Relaxed point defects in BiNbO4 (P-1)

Each is one defect in a periodic cell, named by the atoms that it adds and removes. Nearby atoms may have rearranged, and its site needn't be the most stable one. Unless it was free, the lattice is the bulk crystal's, which may come from another functional.

One Bi vacancy (Bi11Nb12O48, charge -3), loosely relaxed in r2SCAN:
71
Lattice="5.5366 -7.9268 0.0914 5.5097 -1.9863 -7.7195 11.0708 7.1004 0.1113" pbc="T T T"
O 9.896 -7.223 -7.221
O 15.461 0.088 -7.204
O 10.021 0.319 -7.242
Bi 12.244 -0.798 -6.676
O 14.042 -3.428 -6.581
O 8.618 -3.237 -6.619
Bi 17.782 -0.99 -6.589
O 14.052 4.182 -6.612
O 5.747 -2.644 -6.351
Nb 12.451 -4.512 -6.252
Nb 6.934 -4.117 -6.324
O 11.348 -2.758 -6.335
Nb 12.451 3.176 -6.255
O 16.893 -3.034 -6.225
O 13.427 -6.136 -5.862
O 7.773 -5.986 -5.891
O 13.348 1.415 -5.894
O 10.7 2.43 -5.491
O 10.715 -5.197 -5.419
O 16.295 2.05 -5.336
Nb 9.482 0.937 -5.223
Nb 9.521 -6.661 -5.14
O 19.295 -1.34 -5.057
O 13.77 -1.079 -5.076
Nb 15.032 0.713 -5.1
O 8.32 -0.745 -4.974
Bi 4.166 -2.163 -4.868
O 10.955 -0.458 -4.872
O 16.361 -0.781 -4.787
O 5.197 -0.18 -4.773
Bi 15.14 -2.776 -4.69
Bi 9.619 -2.455 -4.739
O 12.957 -3.981 -4.168
O 7.497 -3.737 -4.222
O 12.964 3.602 -4.199
O 9.192 1.297 -3.383
O 9.05 -6.317 -3.334
O 14.62 0.95 -3.286
Bi 7.016 -0.135 -3.069
Bi 6.977 -7.702 -2.816
O 5.771 -2.087 -2.761
Bi 12.539 -0.32 -2.763
O 16.813 -2.65 -2.589
O 11.265 -2.339 -2.63
O 2.794 -1.468 -2.467
Nb 7.107 -3.56 -2.391
O 8.345 -1.774 -2.368
Nb 12.643 3.824 -2.362
Nb 12.591 -3.822 -2.324
O 13.876 -2.018 -2.304
O 5.904 -4.995 -2.157
O 11.404 -5.238 -2.082
O 11.47 2.376 -2.059
O 8.782 3.446 -1.665
O 8.791 -4.195 -1.575
O 14.367 3.163 -1.641
O 5.186 0.246 -1.391
O 16.227 -0.339 -1.275
O 10.741 -0.043 -1.25
Nb 9.623 1.653 -1.302
Nb 9.578 -6.038 -1.229
Nb 15.234 1.391 -1.146
O 8.012 -6.983 -0.966
O 8.039 0.678 -1.038
Bi 4.357 -1.715 -0.927
O 13.577 0.432 -0.866
Bi 9.889 -2.023 -0.816
Bi 9.911 5.623 -0.847
O 12.136 -3.207 -0.253
O 6.589 -2.911 -0.34
O 12.189 4.443 -0.287

One Bi vacancy (Bi11Nb12O48, charge -1), loosely relaxed in r2SCAN:
71
Lattice="5.5366 -7.9268 0.0914 5.5097 -1.9863 -7.7195 11.0708 7.1004 0.1113" pbc="T T T"
O 10.006 -7.198 -7.298
O 10.465 0.278 -7.333
O 15.594 0.225 -7.207
Bi 12.29 -8.43 -6.72
O 14.113 -3.481 -6.623
O 8.578 -3.279 -6.623
Bi 17.841 -1.006 -6.644
O 14.113 4.066 -6.576
Bi 12.195 -0.684 -6.532
Nb 12.501 -4.45 -6.285
Nb 6.972 -4.222 -6.341
O 11.421 -2.64 -6.308
O 5.919 -2.48 -6.309
Nb 12.452 3.192 -6.298
O 16.976 -3.032 -6.188
O 7.805 -6.011 -5.974
O 13.242 1.255 -5.98
O 13.397 -6.202 -5.937
O 10.704 -5.14 -5.486
O 10.644 2.474 -5.489
O 8.449 -0.762 -5.435
O 16.214 2.219 -5.36
Nb 9.568 -6.646 -5.188
O 13.777 -1.072 -5.164
O 19.337 -1.313 -5.086
Nb 15.065 0.75 -5.145
Nb 9.467 1.034 -5.077
O 10.834 -8.094 -4.919
Bi 4.155 -2.171 -4.803
O 16.347 -0.71 -4.822
O 10.96 -0.356 -4.781
Bi 15.184 -2.772 -4.708
Bi 9.538 -2.483 -4.697
O 7.55 -3.843 -4.252
O 13.041 -3.987 -4.234
O 12.983 3.473 -4.211
O 9.13 -6.39 -3.356
O 14.654 0.934 -3.314
O 9.14 1.27 -3.304
Bi 7 -7.688 -2.781
O 5.568 -2.42 -2.794
O 16.792 -2.668 -2.653
O 11.325 -2.296 -2.663
Bi 12.497 -0.29 -2.68
O 8.454 -1.974 -2.542
O 2.789 -1.516 -2.54
Nb 12.651 -3.791 -2.397
Nb 7.115 -3.511 -2.439
O 13.91 -1.998 -2.402
Nb 12.594 3.79 -2.397
O 11.354 -5.112 -2.206
O 5.993 -5.12 -2.107
O 11.41 2.381 -2.007
O 8.803 3.451 -1.727
O 14.296 3.101 -1.633
Nb 9.781 -6.099 -1.362
O 8.72 -4.347 -1.394
O 5.176 0.189 -1.445
Nb 15.273 1.417 -1.256
O 16.312 -0.371 -1.164
O 10.581 -0.045 -1.234
Nb 9.541 1.639 -1.206
Bi 4.404 -1.749 -1.029
O 2.558 0.9 -1.005
Bi 9.838 -2.193 -0.923
Bi 9.884 5.587 -0.916
O 13.638 0.367 -0.836
O 7.853 0.995 -0.543
O 6.626 -2.84 -0.364
O 12.204 -3.189 -0.291
O 12.155 4.483 -0.31

One Bi vacancy (Bi11Nb12O48, charge +1, atomic moments summing to 1.7 μB), loosely relaxed in r2SCAN:
71
Lattice="5.5366 -7.9268 0.0914 5.5097 -1.9863 -7.7195 11.0708 7.1004 0.1113" pbc="T T T"
O 15.641 0.161 -7.254
O 9.95 0.603 -7.292
O 9.926 -7.265 -7.177
Bi 12.189 -0.805 -6.737
O 5.992 -2.067 -6.569
O 6.743 -1.09 -6.612
Bi 17.787 -1.092 -6.6
O 14.109 4.237 -6.567
O 14.122 -3.647 -6.544
O 8.572 -3.22 -6.485
Nb 12.546 3.234 -6.293
Nb 12.526 -4.649 -6.231
Nb 7.038 -4.366 -6.23
O 16.902 -3.048 -6.179
O 11.489 -2.831 -6.202
O 13.37 1.44 -5.951
O 7.814 -6.006 -5.913
O 13.321 -6.385 -5.723
O 16.212 2.323 -5.517
O 10.696 -5.135 -5.357
O 10.795 2.455 -5.315
O 13.814 -1.014 -5.231
Nb 15.069 0.797 -5.161
Nb 9.563 1.091 -5.202
Nb 9.664 -6.762 -5.086
O 19.306 -1.303 -4.958
O 10.405 -0.661 -5.012
O 16.404 -0.658 -4.825
Bi 9.901 -2.851 -4.698
Bi 15.11 -2.722 -4.693
O 5.307 -0.162 -4.655
Bi 14.998 4.946 -4.426
O 7.265 -3.633 -4.269
O 13.08 3.68 -4.154
O 13.031 -4.049 -4.148
O 9.063 -6.3 -3.351
O 14.656 1.018 -3.359
O 9.124 1.161 -3.342
Bi 6.969 -7.634 -2.831
Bi 12.602 -0.261 -2.757
O 11.279 -2.39 -2.714
Bi 6.925 0.053 -2.718
O 16.845 -2.624 -2.584
O 5.673 -2.022 -2.62
O 2.9 -1.441 -2.579
Nb 7.035 -3.466 -2.405
O 13.893 -1.996 -2.387
O 8.263 -1.687 -2.376
Nb 12.629 -3.838 -2.324
Nb 12.626 3.839 -2.296
O 5.894 -4.965 -2.154
O 11.457 -5.278 -2.066
O 11.482 2.383 -2.114
O 8.789 -4.132 -1.734
O 8.837 3.443 -1.69
O 14.353 3.205 -1.573
O 16.233 -0.309 -1.274
O 10.791 -0.027 -1.261
Nb 9.696 1.667 -1.289
Nb 9.567 -5.912 -1.223
O 5.245 0.311 -1.173
Nb 15.276 1.424 -1.131
O 8.079 -6.981 -0.976
Bi 15.421 -2.298 -0.854
Bi 9.891 -2.023 -0.917
Bi 4.322 -1.687 -0.853
O 13.586 0.453 -0.95
O 8.054 0.723 -0.842
O 12.197 -3.125 -0.28
O 6.577 -2.982 -0.293
O 12.241 4.588 -0.276

One Bi vacancy (Bi11Nb12O48, charge +3), loosely relaxed in r2SCAN:
71
Lattice="5.5366 -7.9268 0.0914 5.5097 -1.9863 -7.7195 11.0708 7.1004 0.1113" pbc="T T T"
O 10.31 0.149 -7.466
O 9.937 -7.175 -7.257
O 15.296 0.008 -7.227
Bi 6.735 -0.532 -6.768
O 8.602 -3.387 -6.646
O 13.999 -3.447 -6.608
Bi 17.787 -1.068 -6.582
Bi 12.248 -0.743 -6.605
O 14.075 4.131 -6.582
O 11.331 -2.71 -6.378
Nb 12.444 -4.522 -6.266
Nb 6.911 -4.257 -6.299
O 16.864 -3.093 -6.338
O 5.894 -2.51 -6.282
Nb 12.489 3.118 -6.265
O 13.372 -6.239 -5.982
O 13.269 1.317 -5.892
O 7.765 -5.997 -5.849
O 10.632 2.408 -5.636
O 10.656 -5.126 -5.409
O 8.446 -0.813 -5.438
O 16.206 2.137 -5.389
Nb 9.543 -6.645 -5.178
Nb 15.034 0.711 -5.085
Nb 9.485 0.977 -5.146
O 19.284 -1.32 -5.025
O 13.693 -1.08 -4.968
O 10.812 -8.108 -4.933
Bi 9.635 -2.549 -4.867
O 10.979 -0.4 -4.887
Bi 4.144 -2.152 -4.837
O 16.319 -0.765 -4.815
Bi 15.079 -2.776 -4.602
O 12.958 -4.016 -4.221
O 7.523 -3.642 -4.181
O 12.909 3.55 -4.187
O 9.256 1.277 -3.365
O 9.13 -6.412 -3.299
O 14.627 1.019 -3.276
Bi 7.013 -7.579 -2.805
O 5.51 -2.251 -2.794
Bi 12.507 -0.407 -2.848
O 16.753 -2.649 -2.612
O 11.269 -2.357 -2.604
O 2.724 -1.433 -2.498
Nb 12.564 -3.859 -2.376
Nb 6.887 -3.491 -2.419
O 13.914 -2.072 -2.42
Nb 12.635 3.964 -2.395
O 11.371 -5.312 -2.176
O 5.943 -5.081 -2.189
O 8.137 -1.512 -2.022
O 7.393 -0.343 -1.976
O 11.496 2.436 -1.929
O 8.709 3.373 -1.685
O 8.725 -4.019 -1.502
O 14.392 3.331 -1.49
Nb 9.58 -5.688 -1.405
Nb 9.809 1.762 -1.37
O 10.677 -0.026 -1.267
Nb 15.169 1.396 -1.194
O 16.297 -0.297 -1.123
O 7.884 0.554 -1.064
O 8.182 -6.956 -0.95
Bi 4.272 -1.837 -0.958
O 13.596 0.406 -0.87
Bi 15.394 -2.274 -0.783
Bi 10.096 -1.961 -0.528
O 12.175 -3.236 -0.275
O 6.396 -2.931 -0.336
O 12.101 4.498 -0.264

One Bi vacancy (Bi11Nb12O48, atomic moments summing to 0.8 μB), loosely relaxed in r2SCAN:
71
Lattice="5.5366 -7.9268 0.0914 5.5097 -1.9863 -7.7195 11.0708 7.1004 0.1113" pbc="T T T"
O 9.918 -7.221 -7.262
O 10.069 0.553 -7.342
O 15.22 -0.085 -7.248
Bi 12.244 -0.764 -6.681
Bi 12.239 -8.416 -6.603
O 14.023 -3.458 -6.627
O 8.549 -3.252 -6.647
Bi 17.781 -1.064 -6.602
O 14.095 4.154 -6.542
Nb 12.447 -4.497 -6.273
Nb 6.922 -4.207 -6.295
O 16.917 -3.049 -6.255
O 11.327 -2.76 -6.343
O 5.838 -2.486 -6.269
Nb 12.496 3.163 -6.248
O 13.333 -6.232 -5.89
O 7.768 -5.953 -5.911
O 13.253 1.356 -5.865
O 10.641 2.526 -5.557
O 16.186 2.108 -5.466
O 10.65 -5.149 -5.426
O 8.426 -0.789 -5.383
Nb 9.515 1.012 -5.231
Nb 9.491 -6.626 -5.126
Nb 15 0.69 -5.134
O 19.274 -1.307 -5.039
O 13.69 -1.098 -5.038
O 10.973 -0.416 -4.974
O 10.772 -8.082 -4.846
Bi 9.63 -2.541 -4.848
Bi 4.136 -2.131 -4.77
O 16.329 -0.762 -4.848
Bi 15.13 -2.78 -4.691
O 12.991 -4.026 -4.229
O 7.449 -3.676 -4.229
O 12.921 3.589 -4.159
O 9.361 1.254 -3.41
O 8.998 -6.352 -3.328
O 14.646 0.924 -3.311
Bi 12.51 -0.413 -2.869
Bi 6.928 -7.603 -2.781
O 5.6 -2.271 -2.741
O 11.265 -2.314 -2.668
O 16.734 -2.65 -2.605
Nb 12.603 -3.845 -2.396
Nb 6.929 -3.623 -2.405
O 13.897 -2.089 -2.397
O 2.737 -1.421 -2.42
Nb 12.644 3.944 -2.351
O 5.909 -5.169 -2.225
O 11.251 -5.098 -2.198
O 8.263 -1.109 -1.878
O 11.456 2.436 -1.913
O 8.734 -3.923 -1.678
O 8.623 3.216 -1.683
O 14.308 3.153 -1.615
O 8.061 0.14 -1.469
Nb 9.795 1.621 -1.397
Nb 9.659 -5.946 -1.277
O 10.761 -0.086 -1.222
O 5.08 0.365 -1.248
Nb 15.126 1.384 -1.195
O 16.252 -0.355 -1.116
O 7.93 -6.773 -0.94
Bi 4.427 -1.666 -0.947
O 13.573 0.354 -0.888
Bi 9.863 5.616 -0.868
Bi 10.059 -2.154 -0.707
O 12.221 -3.18 -0.274
O 6.522 -2.972 -0.337
O 12.107 4.529 -0.273

One Bi vacancy (Bi11Nb12O48, charge +2, atomic moments summing to 0.9 μB), loosely relaxed in r2SCAN:
71
Lattice="5.5366 -7.9268 0.0914 5.5097 -1.9863 -7.7195 11.0708 7.1004 0.1113" pbc="T T T"
O 9.949 0.64 -7.308
O 9.956 -7.263 -7.241
O 15.596 0.127 -7.245
Bi 12.187 -0.819 -6.728
O 14.13 -3.631 -6.563
Bi 17.764 -1.13 -6.646
O 8.505 -3.123 -6.526
O 14.066 4.134 -6.52
O 5.762 -2.173 -6.366
Nb 12.467 3.149 -6.302
Nb 12.539 -4.625 -6.242
Nb 6.98 -4.211 -6.237
O 16.895 -3.049 -6.219
O 11.494 -2.843 -6.153
O 6.36 -1.002 -6.073
O 13.33 1.401 -5.937
O 7.86 -5.878 -5.802
O 13.308 -6.381 -5.734
O 16.167 2.307 -5.498
O 10.675 -5.171 -5.438
Nb 9.553 -6.698 -5.269
O 10.739 2.476 -5.308
O 13.81 -1.037 -5.216
Nb 15.061 0.764 -5.162
Nb 9.514 1.091 -5.198
O 19.404 -1.349 -5.095
O 5.637 -0.338 -5.103
O 10.34 -0.665 -5.029
O 16.409 -0.669 -4.827
Bi 9.867 -2.786 -4.669
Bi 15.125 -2.728 -4.699
Bi 14.903 4.782 -4.501
O 7.221 -3.562 -4.283
O 13.05 -4.096 -4.157
O 12.995 3.663 -4.14
O 9.485 -6.697 -3.411
O 14.632 0.994 -3.349
O 9.072 1.151 -3.334
Bi 6.964 -7.678 -2.811
O 11.268 -2.407 -2.753
Bi 12.599 -0.266 -2.767
Bi 6.911 0.089 -2.655
O 16.81 -2.621 -2.561
O 5.649 -1.985 -2.616
O 2.822 -1.466 -2.52
Nb 7.01 -3.444 -2.414
O 13.876 -2.007 -2.402
O 8.256 -1.666 -2.396
Nb 12.64 -3.845 -2.35
Nb 12.593 3.835 -2.264
O 5.861 -4.943 -2.205
O 11.461 2.352 -2.091
O 11.505 -5.3 -2.033
O 8.797 -4.22 -1.92
O 8.842 3.448 -1.673
O 14.314 3.177 -1.586
O 16.259 -0.306 -1.312
Nb 9.689 1.677 -1.294
Nb 9.6 -5.908 -1.225
O 10.78 -0.047 -1.241
Nb 15.27 1.413 -1.197
O 5.262 0.297 -1.054
O 8.065 -6.916 -1.032
Bi 9.875 -2.023 -0.933
Bi 4.292 -1.693 -0.873
O 13.602 0.393 -0.935
Bi 15.39 -2.268 -0.846
O 8.035 0.705 -0.842
O 12.165 -3.135 -0.3
O 6.64 -2.969 -0.321
O 12.189 4.533 -0.243
